Relaxed surfaces of Zr11Ba12Cu10O39 (P-42m)

Miller indices refer to the conventional cell with roughly a = 4.2 Å, c = 62.1 Å. A slab's termination, or an adsorbate's site, needn't be the most stable one. Unless it was free, the lattice is the bulk crystal's, which may come from another functional.

A (001) slab (12 Ba, 10 Cu, 39 O and 11 Zr atoms), relaxed in r2SCAN with the first 57 atoms held:
72
Lattice="4.2028 0 0 0 4.2028 0 0 0 75.4876" pbc="T T F"
Zr 0 0 14.209
O 2.101 0 14.215
O 0 2.101 14.215
O 0 0 16.317
Ba 2.101 2.101 16.309
Zr 0 0 18.414
O 2.101 0 18.423
O 0 2.101 18.423
O 0 0 20.524
Ba 2.101 2.101 20.512
Zr 0 0 22.62
O 2.101 0 22.632
O 0 2.101 22.632
O 0 0 24.731
Ba 2.101 2.101 24.711
Zr 0 0 26.829
O 2.101 0 26.846
O 0 2.101 26.846
O 0 0 28.904
Ba 2.101 2.101 28.911
Cu 0 0 30.702
O 0 0 32.433
Cu 1.032 1.032 33.493
Cu 3.171 3.171 33.493
O 2.101 2.101 34.527
Cu 3.152 1.05 35.61
Cu 1.05 3.152 35.61
O 0 0 36.693
Cu 1.05 1.05 37.776
Cu 3.152 3.152 37.776
O 2.101 2.101 38.859
Cu 3.171 1.032 39.893
Cu 1.032 3.171 39.893
O 0 0 40.953
Cu 0 0 42.684
O 0 0 44.482
Ba 2.101 2.101 44.475
O 2.101 0 46.54
O 0 2.101 46.54
Zr 0 0 46.557
O 0 0 48.655
Ba 2.101 2.101 48.675
Zr 0 0 50.766
O 2.101 0 50.754
O 0 2.101 50.754
O 0 0 52.862
Ba 2.101 2.101 52.874
Zr 0 0 54.972
O 2.101 0 54.963
O 0 2.101 54.963
O 0 0 57.069
Ba 2.101 2.101 57.077
Zr 0 0 59.177
O 2.101 0 59.171
O 0 2.101 59.171
O 0 0 61.276
Ba 2.101 2.101 61.282
O 0 0 7.924
Ba 2.101 2.101 8.044
Zr 0 0 9.955
O 2.101 0 9.992
O 0 2.101 9.992
O 0 0 12.121
Ba 2.101 2.101 12.129
Zr 0 0 63.36
O 2.101 0 63.366
O 0 2.101 63.366
O 0 0 65.49
Ba 2.101 2.101 65.577
Zr 0 0 67.47
O 2.101 0 67.501
O 0 2.101 67.501
